Relaxed structures from a DFT study of interstitial La at the Frank partial of interstitial type in Si (Fd-3m)

They can include metastable forms and reference structures, such as a clean host or a free molecule. Learned potentials proposed many of the starting structures, and made any amorphous part.

The defect in the dipole's cell (LaSi624, charge +1), relaxed in r2SCAN:
625
Lattice="20.0514 -20.3168 -0.0005 20.2121 20.3168 -0.0013 0 0 15.3992" pbc="T T T"
Si 25.354 -12.396 0.01
Si 25.374 -10.055 0.041
Si 18.656 -9.755 0.011
Si 14.124 -9.158 0
Si 20.906 -9.003 0.026
Si 14.141 -6.768 0.034
Si 32.263 -3.905 0.035
Si 23.268 3.571 0.046
Si 23.307 5.951 0.022
Si 18.772 6.669 0.05
Si 25.518 6.887 0.001
Si 18.803 9.018 0.025
Si 21.047 9.78 0
Si 14.354 12.374 0.028
Si 16.627 12.947 -0.001
Si 27.658 -9.533 0.08
Si 27.668 -7.152 0.086
Si 20.936 -6.651 0.054
Si 29.958 -6.673 0.144
Si 23.218 -5.956 0.068
Si 16.376 -5.9 0.052
Si 23.259 -3.572 0.096
Si 16.384 -3.522 0.096
Si 11.802 -2.81 0.109
Si 25.545 -2.836 0.1
Si 18.66 -2.739 0.095
Si 18.664 -0.367 0.145
Si 20.913 0.389 0.114
Si 21.004 2.761 0.074
Si 14.162 2.879 0.143
Si 16.445 3.596 0.108
Si 16.496 5.97 0.077
Si 9.776 6.553 0.116
Si 12.045 7.119 0.099
Si 12.05 9.496 0.087
Si 14.332 10.033 0.051
Si 9.752 4.158 0.163
Si 29.973 -4.322 0.264
Si 14.172 0.463 0.255
Si 11.91 -0.298 0.414
Si 8.299 -1.331 1.475
Si 6.012 -1.131 1.607
Si 5.945 1.129 1.664
Si 31.416 1.352 1.722
Si 19.709 -19.144 1.802
Si 6.389 -4.754 1.843
Si 8.507 -3.626 1.837
Si 35.889 -1.967 1.822
Si 33.786 -1.141 1.79
Si 33.697 1.125 1.782
Si 3.836 1.959 1.76
Si 37.762 1.975 1.814
Si 31.178 3.669 1.832
Si 22.133 16.019 1.842
Si 22.089 18.359 1.751
Si 19.942 19.163 1.786
Si 24.11 -16.059 1.876
Si 17.547 -15.998 1.864
Si 19.744 -15.206 1.871
Si 26.439 -13.255 1.935
Si 13.084 -13.2 1.871
Si 19.747 -12.875 1.903
Si 15.268 -12.227 1.893
Si 21.983 -12.148 1.917
Si 15.279 -9.87 1.922
Si 22.008 -9.814 1.949
Si 10.816 -9.559 1.887
Si 17.509 -9.016 1.939
Si 10.862 -7.183 1.882
Si 33.364 -4.778 1.933
Si 35.649 -4.267 1.905
Si 24.372 0.386 1.943
Si 24.456 2.784 1.949
Si 26.692 3.691 1.873
Si 6.355 4.739 1.895
Si 33.303 4.789 1.852
Si 26.707 6.121 1.885
Si 28.843 7.245 1.872
Si 22.193 9.049 1.929
Si 28.893 9.618 1.879
Si 17.69 9.813 1.949
Si 24.415 9.921 1.916
Si 17.717 12.148 1.923
Si 24.431 12.273 1.888
Si 19.946 12.888 1.896
Si 26.618 13.239 1.863
Si 19.943 15.218 1.869
Si 28.745 -10.453 2.012
Si 24.284 -9.195 1.968
Si 24.307 -6.834 1.99
Si 17.528 -6.655 1.973
Si 26.586 -6.232 2.009
Si 12.986 -6.027 1.962
Si 19.792 -5.881 1.983
Si 26.617 -3.829 2.033
Si 12.97 -3.593 2.023
Si 19.82 -3.518 2.015
Si 22.107 -2.782 2.017
Si 15.232 -2.74 2.03
Si 22.103 -0.407 1.995
Si 17.587 2.795 2.036
Si 19.871 3.535 2.005
Si 19.911 5.898 1.977
Si 13.112 6.182 2.024
Si 22.168 6.689 1.953
Si 15.389 6.812 1.999
Si 8.692 7.486 2.026
Si 15.419 9.172 1.975
Si 10.974 10.382 2.028
Si 13.278 13.216 1.96
Si 31.038 -7.573 2.056
Si 17.559 0.42 2.091
Si 10.785 3.15 2.121
Si 13.067 3.782 2.058
Si 15.297 -0.347 2.156
Si 28.931 -3.417 2.262
Si 28.922 -1.048 2.311
Si 10.87 0.716 2.414
Si 27.249 0.688 2.629
Si 8.821 -0.062 3.338
Si 30.818 -0.102 3.478
Si 5.032 -1.917 3.554
Si 7.144 1.598 3.583
Si 20.741 -18.341 3.719
Si 32.57 -1.667 3.687
Si 2.878 -1.151 3.668
Si 36.874 -1.149 3.737
Si 2.83 1.16 3.684
Si 34.603 1.928 3.73
Si 27.911 2.91 3.746
Si 18.956 18.353 3.725
Si 20.821 -15.999 3.792
Si 23.039 -15.263 3.804
Si 16.455 -15.23 3.792
Si 16.426 -12.907 3.819
Si 23.073 -12.95 3.839
Si 18.641 -12.099 3.832
Si 11.968 -10.213 3.813
Si 9.713 -6.532 3.798
Si 5.183 -4.205 3.758
Si 9.73 -4.143 3.783
Si 36.774 1.162 3.755
Si 7.436 3.881 3.817
Si 29.985 4.218 3.765
Si 34.494 4.229 3.781
Si 30.01 6.598 3.79
Si 25.569 6.798 3.839
Si 32.137 7.744 3.795
Si 25.585 9.196 3.832
Si 21.042 9.783 3.849
Si 27.745 10.263 3.806
Si 21.053 12.122 3.824
Si 27.79 12.627 3.79
Si 23.26 12.943 3.804
Si 16.662 15.258 3.83
Si 23.226 15.26 3.772
Si 18.871 16.011 3.795
Si 25.354 -12.399 3.862
Si 25.374 -10.057 3.892
Si 18.653 -9.758 3.863
Si 27.66 -9.538 3.934
Si 14.128 -9.155 3.85
Si 20.903 -9.009 3.877
Si 27.669 -7.156 3.943
Si 14.145 -6.765 3.884
Si 20.933 -6.657 3.906
Si 23.216 -5.973 3.919
Si 16.381 -5.896 3.902
Si 32.289 -3.955 3.872
Si 23.255 -3.594 3.944
Si 16.391 -3.518 3.945
Si 18.671 -2.737 3.944
Si 25.491 -0.476 3.864
Si 21.04 2.754 3.921
Si 23.315 3.547 3.885
Si 23.332 5.927 3.869
Si 16.493 5.972 3.926
Si 18.768 6.671 3.898
Si 12.049 7.098 3.95
Si 18.799 9.021 3.875
Si 12.059 9.463 3.938
Si 14.334 10.027 3.902
Si 14.362 12.367 3.882
Si 16.632 12.944 3.852
Si 29.96 -6.683 4.012
Si 25.558 -2.906 3.96
Si 11.802 -2.811 3.959
Si 18.728 -0.366 3.993
Si 21.016 0.381 3.952
Si 14.159 2.883 3.993
Si 16.443 3.598 3.957
Si 9.75 4.156 4.013
Si 9.775 6.549 3.966
Si 30.004 -4.32 4.145
Si 14.165 0.465 4.105
Si 11.906 -0.298 4.264
Si 8.297 -1.332 5.324
Si 6.011 -1.13 5.455
La 28.214 0.076 5.481
Si 5.941 1.13 5.514
Si 31.185 1.222 5.531
Si 19.74 -19.145 5.649
Si 33.753 -1.157 5.604
Si 33.541 1.102 5.604
Si 3.83 1.958 5.608
Si 22.094 18.361 5.608
Si 19.949 19.164 5.646
Si 24.109 -16.06 5.726
Si 17.551 -15.994 5.714
Si 19.748 -15.2 5.721
Si 13.068 -13.216 5.725
Si 15.257 -12.238 5.746
Si 10.817 -9.566 5.737
Si 10.862 -7.188 5.732
Si 6.388 -4.755 5.689
Si 8.506 -3.627 5.685
Si 35.874 -1.959 5.652
Si 37.805 1.98 5.659
Si 31.149 3.603 5.691
Si 6.354 4.736 5.746
Si 33.279 4.762 5.706
Si 28.857 7.223 5.726
Si 28.892 9.605 5.73
Si 24.418 9.913 5.743
Si 24.432 12.268 5.723
Si 19.944 12.889 5.748
Si 26.616 13.238 5.707
Si 19.943 15.22 5.722
Si 22.132 16.022 5.694
Si 26.437 -13.258 5.786
Si 19.753 -12.869 5.753
Si 21.989 -12.141 5.768
Si 15.276 -9.876 5.774
Si 22.018 -9.804 5.8
Si 24.297 -9.18 5.819
Si 17.507 -9.019 5.791
Si 24.329 -6.812 5.846
Si 17.529 -6.656 5.824
Si 12.986 -6.029 5.812
Si 19.795 -5.88 5.836
Si 33.36 -4.786 5.801
Si 35.642 -4.264 5.756
Si 24.481 2.769 5.812
Si 19.877 3.533 5.84
Si 26.758 3.568 5.777
Si 19.913 5.897 5.818
Si 26.745 6.047 5.76
Si 22.172 6.684 5.787
Si 22.194 9.045 5.769
Si 15.418 9.173 5.829
Si 17.688 9.813 5.8
Si 17.716 12.147 5.778
Si 13.28 13.207 5.81
Si 28.745 -10.461 5.864
Si 31.049 -7.623 5.89
Si 26.619 -6.204 5.871
Si 26.663 -3.782 5.917
Si 12.971 -3.594 5.872
Si 19.823 -3.515 5.864
Si 22.119 -2.79 5.871
Si 15.234 -2.74 5.877
Si 22.174 -0.416 5.877
Si 17.569 0.419 5.919
Si 24.474 0.376 5.871
Si 17.591 2.795 5.877
Si 13.065 3.784 5.912
Si 13.11 6.184 5.883
Si 15.387 6.813 5.851
Si 8.69 7.48 5.877
Si 10.98 10.349 5.87
Si 15.303 -0.347 5.993
Si 10.784 3.151 5.971
Si 28.984 -3.268 6.096
Si 10.866 0.717 6.263
Si 8.817 -0.061 7.187
Si 5.039 -1.919 7.404
Si 7.141 1.599 7.433
Si 2.887 -1.15 7.52
Si 2.836 1.161 7.539
Si 34.588 1.92 7.515
Si 20.748 -18.339 7.573
Si 20.824 -15.997 7.642
Si 16.45 -15.233 7.64
Si 9.713 -6.531 7.645
Si 5.184 -4.207 7.606
Si 9.73 -4.143 7.631
Si 32.649 -1.672 7.556
Si 36.841 -1.149 7.585
Si 30.957 -0.045 7.558
Si 36.763 1.164 7.554
Si 34.488 4.221 7.628
Si 27.743 10.267 7.65
Si 27.789 12.63 7.635
Si 23.262 12.94 7.643
Si 23.227 15.258 7.618
Si 18.867 16.013 7.646
Si 18.931 18.356 7.572
Si 23.041 -15.261 7.654
Si 16.426 -12.909 7.668
Si 23.076 -12.948 7.69
Si 25.355 -12.396 7.712
Si 18.641 -12.099 7.68
Si 11.963 -10.224 7.665
Si 25.376 -10.055 7.744
Si 18.655 -9.757 7.713
Si 14.125 -9.161 7.701
Si 20.906 -9.006 7.728
Si 14.143 -6.769 7.733
Si 32.252 -3.953 7.72
Si 23.301 3.553 7.73
Si 7.437 3.882 7.667
Si 29.983 4.173 7.652
Si 23.324 5.932 7.707
Si 30 6.571 7.65
Si 18.769 6.669 7.742
Si 25.558 6.811 7.668
Si 32.131 7.728 7.656
Si 18.8 9.019 7.722
Si 25.58 9.206 7.658
Si 21.044 9.78 7.692
Si 21.055 12.12 7.67
Si 14.356 12.37 7.74
Si 16.627 12.947 7.703
Si 16.658 15.261 7.681
Si 27.66 -9.537 7.783
Si 27.68 -7.157 7.797
Si 20.938 -6.654 7.759
Si 29.98 -6.727 7.82
Si 23.222 -5.965 7.774
Si 16.379 -5.899 7.752
Si 23.254 -3.586 7.801
Si 16.39 -3.52 7.794
Si 25.545 -2.881 7.834
Si 11.801 -2.811 7.806
Si 18.67 -2.739 7.793
Si 18.711 -0.367 7.824
Si 20.988 0.384 7.786
Si 21.028 2.756 7.76
Si 27.919 2.848 7.791
Si 14.16 2.881 7.84
Si 16.444 3.597 7.8
Si 16.494 5.971 7.774
Si 9.776 6.552 7.819
Si 12.046 7.111 7.81
Si 12.053 9.483 7.807
Si 14.332 10.03 7.757
Si 29.154 -1.493 7.876
Si 25.537 -0.454 7.9
Si 14.166 0.463 7.945
Si 9.751 4.158 7.864
Si 29.962 -4.386 7.977
Si 11.906 -0.298 8.108
Si 27.745 0.347 8.518
Si 8.299 -1.331 9.174
Si 6.012 -1.131 9.307
Si 5.944 1.129 9.366
Si 31.424 1.337 9.437
Si 19.716 -19.143 9.487
Si 6.389 -4.754 9.537
Si 8.507 -3.626 9.534
Si 35.88 -1.965 9.527
Si 33.774 -1.137 9.501
Si 33.703 1.126 9.468
Si 3.835 1.961 9.462
Si 37.772 1.978 9.491
Si 22.132 16.019 9.541
Si 22.09 18.359 9.451
Si 19.943 19.164 9.487
Si 24.112 -16.057 9.576
Si 17.551 -15.995 9.56
Si 19.749 -15.2 9.569
Si 26.441 -13.251 9.637
Si 13.082 -13.206 9.581
Si 19.755 -12.867 9.602
Si 15.266 -12.23 9.597
Si 21.992 -12.136 9.617
Si 15.279 -9.871 9.624
Si 10.814 -9.563 9.586
Si 17.509 -9.016 9.64
Si 10.861 -7.186 9.58
Si 33.348 -4.767 9.647
Si 35.638 -4.264 9.607
Si 26.666 3.695 9.641
Si 31.178 3.654 9.575
Si 6.356 4.741 9.597
Si 33.301 4.781 9.567
Si 26.698 6.116 9.605
Si 22.166 6.687 9.631
Si 28.841 7.234 9.574
Si 22.192 9.048 9.614
Si 28.89 9.612 9.575
Si 17.689 9.813 9.648
Si 24.414 9.921 9.578
Si 17.717 12.148 9.626
Si 24.43 12.273 9.564
Si 19.945 12.887 9.595
Si 26.617 13.239 9.554
Si 19.943 15.218 9.57
Si 28.747 -10.447 9.716
Si 22.023 -9.798 9.65
Si 24.302 -9.167 9.669
Si 24.342 -6.798 9.696
Si 17.529 -6.655 9.673
Si 26.631 -6.173 9.716
Si 12.984 -6.029 9.66
Si 19.793 -5.879 9.685
Si 12.969 -3.594 9.72
Si 19.821 -3.517 9.717
Si 22.11 -2.78 9.727
Si 15.23 -2.741 9.725
Si 22.076 -0.404 9.728
Si 24.311 0.4 9.732
Si 17.584 2.794 9.722
Si 24.427 2.791 9.667
Si 19.868 3.535 9.685
Si 19.909 5.898 9.663
Si 13.112 6.182 9.732
Si 15.389 6.812 9.7
Si 8.694 7.49 9.728
Si 15.419 9.174 9.68
Si 10.971 10.403 9.74
Si 13.273 13.226 9.668
Si 31.029 -7.544 9.775
Si 26.657 -3.749 9.756
Si 28.923 -3.046 9.825
Si 15.294 -0.347 9.836
Si 17.554 0.419 9.757
Si 10.785 3.151 9.82
Si 13.067 3.782 9.76
Si 10.869 0.716 10.112
Si 28.649 -0.655 10.701
Si 8.82 -0.061 11.037
Si 5.033 -1.919 11.253
Si 30.817 0.058 11.282
Si 7.142 1.598 11.285
Si 20.735 -18.338 11.415
Si 32.526 -1.601 11.393
Si 2.879 -1.152 11.368
Si 36.874 -1.147 11.438
Si 2.825 1.16 11.383
Si 36.807 1.165 11.433
Si 34.651 1.931 11.406
Si 18.954 18.351 11.424
Si 20.825 -15.996 11.49
Si 23.043 -15.257 11.503
Si 16.466 -15.225 11.491
Si 16.435 -12.903 11.519
Si 23.08 -12.942 11.539
Si 18.648 -12.093 11.53
Si 11.96 -10.218 11.514
Si 14.122 -9.159 11.55
Si 9.713 -6.529 11.494
Si 5.185 -4.207 11.455
Si 9.73 -4.141 11.48
Si 7.438 3.882 11.517
Si 29.945 4.212 11.499
Si 34.511 4.23 11.482
Si 29.986 6.594 11.502
Si 25.522 6.87 11.515
Si 32.125 7.736 11.503
Si 25.563 9.243 11.506
Si 21.046 9.78 11.542
Si 27.741 10.274 11.498
Si 21.056 12.119 11.519
Si 27.788 12.634 11.483
Si 23.264 12.936 11.492
Si 16.656 15.26 11.531
Si 23.229 15.255 11.466
Si 18.868 16.009 11.495
Si 25.361 -12.384 11.561
Si 25.386 -10.038 11.593
Si 18.659 -9.752 11.562
Si 27.672 -9.51 11.633
Si 20.91 -8.999 11.576
Si 27.681 -7.12 11.645
Si 14.14 -6.769 11.582
Si 20.943 -6.647 11.606
Si 16.375 -5.9 11.6
Si 23.227 -5.949 11.621
Si 32.266 -3.894 11.57
Si 16.383 -3.522 11.643
Si 18.659 -2.739 11.642
Si 20.916 0.39 11.638
Si 21.002 2.762 11.614
Si 27.779 3.047 11.609
Si 23.267 3.571 11.589
Si 23.306 5.949 11.561
Si 16.495 5.97 11.623
Si 18.77 6.669 11.593
Si 18.802 9.019 11.571
Si 12.053 9.484 11.649
Si 14.332 10.035 11.607
Si 14.355 12.378 11.589
Si 16.629 12.946 11.553
Si 29.94 -6.53 11.687
Si 23.275 -3.567 11.654
Si 11.802 -2.811 11.656
Si 25.562 -2.81 11.677
Si 18.666 -0.367 11.675
Si 25.373 -0.374 11.694
Si 14.16 2.881 11.691
Si 16.444 3.596 11.651
Si 9.752 4.157 11.713
Si 9.777 6.552 11.667
Si 12.047 7.112 11.656
Si 29.947 -4.092 11.781
Si 14.168 0.463 11.796
Si 11.908 -0.298 11.958
Si 27.431 0.709 12.193
Si 8.298 -1.331 13.023
Si 6.011 -1.131 13.155
Si 5.936 1.129 13.214
Si 31.326 1.326 13.225
Si 19.74 -19.145 13.349
Si 35.859 -1.957 13.349
Si 33.749 -1.13 13.305
Si 33.628 1.132 13.296
Si 3.824 1.959 13.309
Si 22.096 18.354 13.307
Si 19.951 19.162 13.343
Si 24.11 -16.059 13.425
Si 17.558 -15.993 13.413
Si 19.753 -15.198 13.42
Si 13.081 -13.205 13.424
Si 15.265 -12.229 13.444
Si 10.814 -9.555 13.436
Si 10.861 -7.18 13.431
Si 6.389 -4.754 13.388
Si 8.507 -3.626 13.384
Si 37.805 1.981 13.36
Si 31.176 3.654 13.394
Si 6.355 4.74 13.444
Si 33.3 4.783 13.403
Si 28.832 7.263 13.427
Si 28.887 9.63 13.429
Si 24.411 9.928 13.443
Si 24.429 12.277 13.422
Si 19.948 12.885 13.447
Si 26.618 13.239 13.407
Si 19.946 15.216 13.419
Si 22.137 16.013 13.392
Si 26.44 -13.252 13.484
Si 19.758 -12.866 13.452
Si 21.993 -12.135 13.466
Si 15.277 -9.872 13.472
Si 22.023 -9.797 13.498
Si 24.301 -9.166 13.518
Si 17.507 -9.018 13.488
Si 24.337 -6.797 13.544
Si 17.525 -6.657 13.522
Si 12.984 -6.027 13.511
Si 19.788 -5.882 13.532
Si 33.341 -4.751 13.497
Si 35.633 -4.258 13.453
Si 24.404 2.805 13.517
Si 19.861 3.538 13.545
Si 26.606 3.851 13.477
Si 19.906 5.9 13.52
Si 26.654 6.22 13.461
Si 22.161 6.693 13.492
Si 15.391 6.811 13.55
Si 22.191 9.053 13.47
Si 15.42 9.172 13.527
Si 17.692 9.811 13.499
Si 17.719 12.145 13.475
Si 13.268 13.239 13.512
Si 28.746 -10.447 13.56
Si 31.021 -7.528 13.575
Si 26.621 -6.165 13.564
Si 26.668 -3.739 13.609
Si 12.969 -3.593 13.571
Si 19.811 -3.521 13.564
Si 22.094 -2.78 13.57
Si 15.23 -2.741 13.577
Si 21.988 -0.405 13.575
Si 17.545 0.42 13.622
Si 24.186 0.393 13.558
Si 17.58 2.795 13.578
Si 13.069 3.782 13.611
Si 13.113 6.184 13.58
Si 8.694 7.49 13.575
Si 10.967 10.414 13.563
Si 15.289 -0.348 13.694
Si 10.787 3.15 13.671
Si 28.954 -3.135 13.891
Si 10.872 0.715 13.964
Si 27.497 0.665 14.633
Si 8.82 -0.061 14.886
Si 5.038 -1.92 15.104
Si 7.142 1.599 15.13
Si 2.886 -1.151 15.219
Si 29.007 -0.995 15.229
Si 31.004 0.1 15.175
Si 2.828 1.16 15.241
Si 34.614 1.925 15.233
Si 20.738 -18.34 15.28
Si 20.823 -15.999 15.342
Si 16.459 -15.229 15.339
Si 7.576 -7.679 15.34
Si 9.713 -6.527 15.347
Si 5.186 -4.209 15.307
Si 9.73 -4.14 15.332
Si 32.618 -1.616 15.26
Si 36.843 -1.149 15.277
Si 36.778 1.164 15.27
Si 27.826 3.003 15.298
Si 29.959 4.212 15.311
Si 34.501 4.226 15.324
Si 29.991 6.595 15.341
Si 32.128 7.737 15.346
Si 23.23 15.253 15.322
Si 18.869 16.012 15.342
Si 18.932 18.355 15.268
Si 23.041 -15.262 15.353
Si 16.431 -12.905 15.365
Si 23.075 -12.949 15.389
Si 18.645 -12.096 15.379
Si 11.962 -10.217 15.363
Si 25.462 -0.391 15.376
Si 7.437 3.883 15.365
Si 25.56 9.254 15.381
Si 27.74 10.279 15.357
Si 21.058 12.119 15.373
Si 23.267 12.933 15.353
Si 16.659 15.261 15.373
